Relaxed structures: Fm-3m LiI(110) on I-42d CuInS2(101)

4 cells of LiI(110) on 3 of CuInS2(101), with [1-11] along [1-3-1]; the film is strained by +3.8% and −2.3% in the plane and −0.3% along its normal. The learned potential PET-MAD placed the film on the substrate, for up to three pairs of terminations. DFT then relaxed up to 6 Å on each side of the interface, with the rest of the substrate held and the rest of the film rigid, and the same atoms of each slab alone.

The interface (30 Cu, 36 I, 30 In, 36 Li and 60 S atoms), relaxed in r2SCAN+rVV10:
192
Lattice="8.2456 6.1944 0 -8.2456 6.1944 0 0 0 56" pbc="T T F"
S 1.465 2.058 6.817
S -1.284 8.253 6.817
S 4.213 8.253 6.817
Cu -0.006 0.662 7.453
Cu -2.754 6.857 7.453
Cu 2.743 6.857 7.453
Cu 0.31 3.42 8.105
Cu -2.439 9.614 8.105
Cu 3.059 9.614 8.105
S -4.255 5.568 8.284
S 1.242 5.568 8.284
S 6.739 5.568 8.284
In -5.601 7.635 8.865
In -0.104 7.635 8.865
In 5.393 7.635 8.865
S -1.273 3.237 9.648
S 4.224 3.237 9.648
S 1.476 9.432 9.648
In -2.747 5.154 10.233
In 2.75 5.154 10.233
In 0.001 11.348 10.233
S -6.851 7.053 10.972
S -1.354 7.053 10.972
S 4.143 7.053 10.972
Cu 0.013 2.629 11.455
Cu -2.736 8.823 11.455
Cu 2.762 8.823 11.455
S -4.282 4.486 12.066
S 1.215 4.486 12.066
S -1.534 10.68 12.066
Cu -5.497 6.339 12.682
Cu 0 6.339 12.682
Cu 5.497 6.339 12.682
S -1.374 1.927 13.155
S -4.123 8.122 13.155
S 1.374 8.122 13.155
In -2.748 3.852 13.914
In 2.748 3.852 13.914
In 0 10.046 13.914
S -6.712 5.705 14.53
S -1.215 5.705 14.53
S 4.282 5.705 14.53
In 0 1.364 15.145
In -2.748 7.559 15.145
In 2.748 7.559 15.145
S -4.123 3.289 15.904
S 1.374 3.289 15.904
S -1.374 9.483 15.904
Cu -5.497 5.071 16.377
Cu 0 5.071 16.377
Cu 5.497 5.071 16.377
S -4.282 6.925 16.993
S 1.215 6.925 16.993
S 6.712 6.925 16.993
Cu -2.748 2.584 17.608
Cu 2.748 2.584 17.608
Cu 0 8.778 17.608
S -1.374 4.367 18.081
S 4.123 4.367 18.081
S 1.374 10.561 18.081
In 0 0.097 18.84
In -2.748 6.291 18.84
In 2.749 6.291 18.84
S 1.534 1.95 19.456
S -1.215 8.144 19.456
S 4.282 8.144 19.456
In 0 3.803 20.072
In -2.748 9.998 20.072
In 2.748 9.998 20.072
S -4.123 5.728 20.831
S 1.374 5.728 20.831
S 6.871 5.728 20.831
Cu -5.497 7.51 21.303
Cu 0 7.51 21.303
Cu 5.497 7.51 21.303
S -1.534 3.17 21.919
S 3.963 3.17 21.919
S 1.215 9.364 21.919
Cu -2.748 5.023 22.535
Cu 2.748 5.023 22.535
Cu 0 11.217 22.535
S -6.871 6.806 23.008
S -1.374 6.806 23.008
S 4.123 6.806 23.008
In 0 2.536 23.766
In -2.748 8.73 23.766
In 2.748 8.73 23.766
S -3.963 4.389 24.382
S 1.534 4.389 24.382
S -1.215 10.584 24.382
In -5.497 6.243 24.998
In 0 6.243 24.998
In 5.497 6.243 24.998
S -4.135 8.18 25.748
S -1.387 1.987 25.758
S 1.371 8.163 25.753
Cu -0.011 9.937 26.233
Cu -2.807 3.735 26.266
Cu 2.679 3.724 26.286
S -7.074 5.632 26.805
S -1.522 5.569 26.818
S 3.94 5.594 26.814
Cu -2.725 7.436 27.398
Cu -0.03 1.288 27.475
Cu 2.69 7.41 27.487
S -1.369 9.232 27.943
S 4.019 9.244 27.939
S 1.367 3.037 28.057
In -5.509 5.086 28.638
In 5.547 5.057 28.613
In -0.04 5.002 28.737
S -3.873 6.79 29.243
S 7.02 6.872 29.323
S 1.569 6.752 29.364
In -2.726 2.53 29.847
In 3.043 2.531 29.835
In 0.194 8.709 29.798
S 4.365 4.395 30.648
S -1.622 4.578 30.564
S 1.28 10.777 30.587
I 3.659 8.177 32.11
Li -0.627 11.229 32.216
I -0.989 8.107 32.346
Li -5.309 4.795 32.44
Li 3.383 5.415 32.543
I -5.226 7.673 32.621
Li -0.871 4.272 32.767
I -0.8 1.542 32.859
I 1.237 5.058 34.351
Li -3.09 8.064 34.516
I 5.266 4.8 34.594
I -2.943 4.883 34.571
Li 0.958 7.932 34.584
Li 5.331 7.996 34.606
I 1.161 10.844 34.656
Li 1.135 1.412 34.752
Li 3.22 4.825 36.636
I 3.213 7.909 36.615
Li -5 4.742 36.686
Li -0.946 4.866 36.681
I -5.059 7.94 36.689
I -0.962 7.907 36.665
Li -0.966 11.032 36.696
I -0.915 1.768 36.786
Li 1.131 1.735 38.779
I -2.992 4.832 38.779
I 1.131 4.832 38.779
I 5.254 4.832 38.779
Li -2.992 7.93 38.779
Li 1.131 7.93 38.779
Li 5.254 7.93 38.779
I 1.131 11.027 38.779
I -0.93 1.735 40.883
Li -5.053 4.832 40.883
Li -0.93 4.832 40.883
Li 3.192 4.832 40.883
I -5.053 7.93 40.883
I -0.93 7.93 40.883
I 3.192 7.93 40.883
Li -0.93 11.027 40.883
Li 1.131 1.735 42.986
I -2.992 4.832 42.986
I 1.131 4.832 42.986
I 5.254 4.832 42.986
Li -2.992 7.93 42.986
Li 1.131 7.93 42.986
Li 5.254 7.93 42.986
I 1.131 11.027 42.986
Li -5.056 4.842 44.998
Li -0.933 4.842 44.998
Li 3.19 4.842 44.998
Li -0.933 11.036 44.998
I -0.933 1.735 45.069
I -5.056 7.929 45.069
I -0.933 7.929 45.069
I 3.19 7.929 45.069
I -2.991 4.827 47.091
I 1.132 4.827 47.091
I 5.254 4.827 47.091
I 1.132 11.021 47.091
Li 1.14 1.745 47.328
Li -2.982 7.939 47.328
Li 1.14 7.939 47.328
Li 5.263 7.939 47.328
Li -5.052 4.847 48.89
Li -0.929 4.847 48.89
Li 3.194 4.847 48.89
Li -0.929 11.041 48.89
I -0.924 1.735 49.268
I -5.047 7.93 49.268
I -0.924 7.93 49.268
I 3.199 7.93 49.268

The strained slab of Fm-3m LiI(110) alone (36 I and 36 Li atoms), relaxed in r2SCAN+rVV10:
72
Lattice="8.2456 6.1944 0 -8.2456 6.1944 0 0 0 30.24" pbc="T T F"
I -5.095 7.739 6.707
I -0.953 8.122 6.704
I 3.202 8.175 6.741
I -0.967 1.508 6.757
Li -0.951 4.156 7.248
Li -5.071 4.991 7.167
Li 3.197 5.526 7.237
Li -0.935 10.867 7.176
Li -3.035 7.932 8.581
Li 1.198 1.573 8.684
Li 1.017 8.01 8.65
I 1.115 4.875 8.846
Li 5.255 7.931 8.811
I -2.96 4.843 8.939
I 5.196 4.829 8.943
I 1.121 11.011 9.019
I -0.928 1.744 10.959
Li 3.176 4.822 11.041
Li -0.928 5.032 11.044
I -5.059 7.932 10.967
I -0.936 7.944 10.974
I 3.191 7.92 10.97
Li -5.049 4.84 11.059
Li -0.941 11.171 11.065
Li 1.127 1.742 13.047
I -2.996 4.839 13.047
I 1.127 4.839 13.047
I 5.25 4.839 13.047
Li -2.996 7.936 13.047
Li 1.127 7.936 13.047
Li 5.25 7.936 13.047
I 1.127 11.034 13.047
I -0.935 1.742 15.151
Li -5.057 4.839 15.151
Li -0.935 4.839 15.151
Li 3.188 4.839 15.151
I -5.057 7.936 15.151
I -0.935 7.936 15.151
I 3.188 7.936 15.151
Li -0.935 11.034 15.151
Li 1.127 1.742 17.254
I -2.996 4.839 17.254
I 1.127 4.839 17.254
I 5.25 4.839 17.254
Li -2.996 7.936 17.254
Li 1.127 7.936 17.254
Li 5.25 7.936 17.254
I 1.127 11.034 17.254
I -0.937 1.742 19.337
Li -5.06 4.849 19.266
Li -0.937 4.849 19.266
Li 3.186 4.849 19.266
I -5.06 7.936 19.337
I -0.937 7.936 19.337
I 3.186 7.936 19.337
Li -0.937 11.043 19.266
I -2.995 4.834 21.359
I 1.127 4.834 21.359
I 5.25 4.834 21.359
I 1.128 11.028 21.359
Li 1.136 1.752 21.596
Li -2.987 7.946 21.596
Li 1.136 7.946 21.596
Li 5.259 7.946 21.596
Li -5.056 4.853 23.158
Li -0.933 4.853 23.158
Li 3.19 4.853 23.158
Li -0.933 11.048 23.158
I -0.928 1.742 23.536
I -5.051 7.936 23.536
I -0.928 7.936 23.536
I 3.195 7.936 23.536

The interface (30 Cu, 36 I, 30 In, 36 Li and 60 S atoms), relaxed in r2SCAN+rVV10:
192
Lattice="8.2456 6.1944 0 -8.2456 6.1944 0 0 0 56" pbc="T T F"
S -4.144 5.666 6.846
S 1.353 5.666 6.846
S 6.85 5.666 6.846
S -1.138 3.288 8.047
S 4.359 3.288 8.047
S 1.611 9.483 8.047
In -5.107 7.411 8.131
In 0.39 7.411 8.131
In 5.887 7.411 8.131
In -2.731 5.019 8.711
In 2.766 5.019 8.711
In 0.017 11.214 8.711
S -6.98 7.021 9.629
S -1.483 7.021 9.629
S 4.014 7.021 9.629
Cu -0.102 2.672 9.986
Cu -2.851 8.867 9.986
Cu 2.646 8.867 9.986
S -4.26 4.461 10.631
S 1.237 4.461 10.631
S -1.512 10.655 10.631
Cu -5.479 6.309 11.233
Cu 0.018 6.309 11.233
Cu 5.515 6.309 11.233
S -1.388 1.922 11.742
S -4.137 8.117 11.742
S 1.36 8.117 11.742
In -2.748 3.852 12.49
In 2.748 3.852 12.49
In 0 10.046 12.49
S -6.712 5.705 13.106
S -1.215 5.705 13.106
S 4.282 5.705 13.106
In 0 1.364 13.722
In -2.748 7.559 13.722
In 2.748 7.559 13.722
S -4.123 3.289 14.481
S 1.374 3.289 14.481
S -1.374 9.483 14.481
Cu -5.497 5.071 14.953
Cu 0 5.071 14.953
Cu 5.497 5.071 14.953
S -4.282 6.925 15.569
S 1.215 6.925 15.569
S 6.712 6.925 15.569
Cu -2.748 2.584 16.185
Cu 2.748 2.584 16.185
Cu 0 8.778 16.185
S -1.374 4.367 16.658
S 4.123 4.367 16.658
S 1.374 10.561 16.658
In 0 0.097 17.417
In -2.748 6.291 17.417
In 2.749 6.291 17.417
S 1.534 1.95 18.032
S -1.215 8.144 18.032
S 4.282 8.144 18.032
In 0 3.803 18.648
In -2.748 9.998 18.648
In 2.748 9.998 18.648
S -4.123 5.728 19.407
S 1.374 5.728 19.407
S 6.871 5.728 19.407
Cu -5.497 7.51 19.88
Cu 0 7.51 19.88
Cu 5.497 7.51 19.88
S -1.534 3.17 20.496
S 3.963 3.17 20.496
S 1.215 9.364 20.496
Cu -2.748 5.023 21.111
Cu 2.748 5.023 21.111
Cu 0 11.217 21.111
S -6.871 6.806 21.584
S -1.374 6.806 21.584
S 4.123 6.806 21.584
In 0 2.536 22.343
In -2.748 8.73 22.343
In 2.748 8.73 22.343
S -3.963 4.389 22.959
S 1.534 4.389 22.959
S -1.215 10.584 22.959
In -5.497 6.243 23.575
In 0 6.243 23.575
In 5.497 6.243 23.575
S -1.374 1.972 24.333
S -4.123 8.167 24.333
S 1.374 8.167 24.333
Cu -2.748 3.755 24.806
Cu 2.748 3.755 24.806
Cu 0 9.95 24.806
S -7.031 5.609 25.422
S -1.534 5.609 25.422
S 3.963 5.609 25.422
Cu -0.009 1.268 26.047
Cu -2.774 7.442 26.051
Cu 2.738 7.457 26.055
S 1.414 3.008 26.522
S -1.395 9.233 26.484
S 4.144 9.222 26.519
In 0.045 4.942 27.217
In -5.427 4.984 27.196
In 5.479 4.95 27.256
S 6.92 6.879 27.845
S -3.947 6.844 27.944
S 1.539 6.813 27.92
In -0.044 8.644 28.471
In 2.695 2.449 28.602
In -2.86 2.501 28.624
S 1.296 10.662 29.079
S -1.366 4.443 29.197
S 4.051 4.453 29.224
Cu 0.272 0.244 29.288
Cu -2.346 6.442 29.462
Cu 2.864 6.345 29.712
S 1.292 1.781 30.494
Cu 0.26 3.715 30.471
S -1.289 8.085 30.545
Cu 2.649 9.708 30.527
Cu -2.611 9.823 30.504
S 4.048 8.059 30.566
I 1.471 5.422 32.04
Li 0.6 8.058 32.157
I -2.792 4.966 32.525
I 5.699 5.131 32.614
Li 5.381 8.053 32.588
Li -2.645 7.717 32.67
I 1.468 10.787 32.679
Li 1.502 1.167 32.756
I -0.597 1.975 34.424
Li -0.709 4.918 34.443
Li 3.446 4.997 34.357
I -4.763 8.21 34.439
Li -4.695 4.607 34.581
I -0.679 7.976 34.658
I 3.496 7.951 34.663
Li -0.677 10.892 34.651
Li 1.394 1.897 36.618
I 1.406 4.935 36.583
Li 5.548 7.937 36.625
I 5.541 4.937 36.693
I -2.72 4.955 36.676
Li -2.769 7.973 36.675
Li 1.449 7.992 36.685
I 1.415 11.198 36.665
I -0.654 1.854 38.747
Li -4.777 4.952 38.747
Li -0.654 4.952 38.747
Li 3.469 4.952 38.747
I -4.777 8.049 38.747
I -0.654 8.049 38.747
I 3.469 8.049 38.747
Li -0.654 11.146 38.747
Li 1.408 1.854 40.85
I -2.715 4.952 40.85
I 1.408 4.952 40.85
I 5.53 4.952 40.85
Li -2.715 8.049 40.85
Li 1.408 8.049 40.85
Li 5.53 8.049 40.85
I 1.408 11.146 40.85
I -0.654 1.854 42.954
Li -4.777 4.952 42.954
Li -0.654 4.952 42.954
Li 3.469 4.952 42.954
I -4.777 8.049 42.954
I -0.654 8.049 42.954
I 3.469 8.049 42.954
Li -0.654 11.146 42.954
Li 1.405 1.864 44.965
I -2.718 4.951 45.036
I 1.405 4.951 45.036
I 5.528 4.951 45.036
Li -2.717 8.058 44.965
Li 1.405 8.058 44.965
Li 5.528 8.058 44.965
I 1.405 11.145 45.036
I -0.653 1.849 47.059
I -4.776 8.043 47.059
I -0.653 8.043 47.059
I 3.47 8.043 47.059
Li -4.767 4.961 47.295
Li -0.644 4.961 47.295
Li 3.478 4.961 47.295
Li -0.644 11.155 47.295
Li 1.409 1.869 48.857
Li -2.714 8.063 48.857
Li 1.409 8.063 48.857
Li 5.532 8.063 48.857
I -2.709 4.952 49.235
I 1.414 4.952 49.235
I 5.537 4.952 49.235
I 1.414 11.146 49.235
